Relaxed structures: InGeTe3

Sheets with different numbers of (0001) layers were taken from layered InGeTe3, stacked as in the bulk. Indices refer to the conventional cell of the ordered crystal (P-31m). Each sheet stands free in vacuum, and its atoms and in-plane lattice relaxed.

A sheet of InGeTe3 (P-31m), 1 layer, relaxed in r2SCAN+D3(BJ):
10
Lattice="7.1446 0 0 -3.5723 6.1874 0 0 0 16.9109" pbc="T T F"
Te 4.665 0 6.555
Te 1.24 2.148 6.555
Te -2.332 4.04 6.555
Ge 0 0 7.252
In 3.572 2.062 8.455
In 0 4.125 8.455
Ge 0 0 9.659
Te 2.48 0 10.356
Te -1.24 2.148 10.356
Te 2.332 4.04 10.356

A sheet of InGeTe3 (P-31m), 1 layer, relaxed in rVV10:
10
Lattice="7.2657 0 0 -3.6328 6.2922 0 0 0 16.9109" pbc="T T F"
Te 4.732 0 6.509
Te 1.267 2.194 6.509
Te -2.366 4.098 6.509
Ge 0 0 7.219
In 3.633 2.097 8.455
In 0 4.195 8.455
Ge 0 0 9.692
Te 2.534 0 10.402
Te -1.267 2.194 10.402
Te 2.366 4.098 10.402

A sheet of InGeTe3 (P-31m), 2 layers, relaxed in r2SCAN+D3(BJ):
20
Lattice="7.1459 0 0 -3.573 6.1886 0 0 0 24.0939" pbc="T T F"
Te 4.666 0 6.537
Te 1.24 2.148 6.537
Te -2.333 4.041 6.537
Ge 0 0 7.233
In 3.573 2.063 8.438
In 0 4.126 8.438
Ge 0 0 9.639
Te 2.477 0 10.34
Te -1.238 2.145 10.34
Te 2.335 4.044 10.34
Te 4.669 0 13.754
Te 1.238 2.145 13.754
Te -2.335 4.044 13.754
Ge 0 0 14.455
In 3.573 2.063 15.656
In 0 4.126 15.656
Ge 0 0 16.861
Te 2.48 0 17.557
Te -1.24 2.148 17.557
Te 2.333 4.041 17.557

A sheet of InGeTe3 (P-31m), 2 layers, relaxed in rVV10:
20
Lattice="7.2822 0 0 -3.6411 6.3065 0 0 0 24.0939" pbc="T T F"
Te 4.742 0 6.529
Te 1.27 2.2 6.529
Te -2.371 4.107 6.529
Ge 0 0 7.223
In 3.641 2.102 8.481
In 0 4.204 8.481
Ge 0 0 9.693
Te 2.526 0 10.429
Te -1.263 2.188 10.429
Te 2.378 4.119 10.429
Te 4.756 0 13.665
Te 1.263 2.188 13.665
Te -2.378 4.119 13.665
Ge 0 0 14.401
In 3.641 2.102 15.613
In 0 4.204 15.613
Ge 0 0 16.871
Te 2.54 0 17.565
Te -1.27 2.2 17.565
Te 2.371 4.107 17.565

A sheet of InGeTe3 (P-31m), 4 layers, relaxed in r2SCAN+D3(BJ):
40
Lattice="7.1496 0 0 -3.5748 6.1918 0 0 0 38.4599" pbc="T T F"
Te 4.669 0 6.574
Te 1.24 2.149 6.574
Te -2.334 4.043 6.574
Ge 0 0 7.27
In 3.575 2.064 8.474
In 0 4.128 8.474
Ge 0 0 9.675
Te 2.478 0 10.375
Te -1.239 2.146 10.375
Te 2.336 4.046 10.375
Te 4.672 0 13.752
Te 1.239 2.145 13.752
Te -2.336 4.046 13.752
Ge 0 0 14.45
In 3.575 2.064 15.65
In 0 4.128 15.65
Ge 0 0 16.853
Te 2.478 0 17.549
Te -1.239 2.146 17.549
Te 2.336 4.046 17.549
Te 4.671 0 20.911
Te 1.239 2.146 20.911
Te -2.336 4.046 20.911
Ge 0 0 21.607
In 3.575 2.064 22.81
In 0 4.128 22.81
Ge 0 0 24.01
Te 2.477 0 24.708
Te -1.239 2.145 24.708
Te 2.336 4.046 24.708
Te 4.672 0 28.085
Te 1.239 2.146 28.085
Te -2.336 4.046 28.085
Ge 0 0 28.784
In 3.575 2.064 29.986
In 0 4.128 29.986
Ge 0 0 31.19
Te 2.481 0 31.886
Te -1.24 2.149 31.886
Te 2.334 4.043 31.886

A sheet of InGeTe3 (P-31m), 4 layers, relaxed in rVV10:
40
Lattice="7.2929 0 0 -3.6465 6.3158 0 0 0 38.4599" pbc="T T F"
Te 4.75 0 6.597
Te 1.271 2.202 6.597
Te -2.375 4.114 6.597
Ge 0 0 7.289
In 3.646 2.105 8.547
In 0 4.211 8.547
Ge 0 0 9.758
Te 2.528 0 10.493
Te -1.264 2.189 10.493
Te 2.382 4.127 10.493
Te 4.761 0 13.715
Te 1.266 2.193 13.715
Te -2.38 4.123 13.715
Ge 0 0 14.437
In 3.646 2.105 15.667
In 0 4.211 15.667
Ge 0 0 16.902
Te 2.532 0 17.622
Te -1.266 2.193 17.622
Te 2.38 4.123 17.622
Te 4.761 0 20.838
Te 1.266 2.193 20.838
Te -2.38 4.123 20.838
Ge 0 0 21.558
In 3.646 2.105 22.793
In 0 4.211 22.793
Ge 0 0 24.023
Te 2.532 0 24.745
Te -1.266 2.193 24.745
Te 2.38 4.123 24.745
Te 4.765 0 27.967
Te 1.264 2.189 27.967
Te -2.382 4.127 27.967
Ge 0 0 28.702
In 3.646 2.105 29.913
In 0 4.211 29.913
Ge 0 0 31.171
Te 2.543 0 31.863
Te -1.271 2.202 31.863
Te 2.375 4.114 31.863
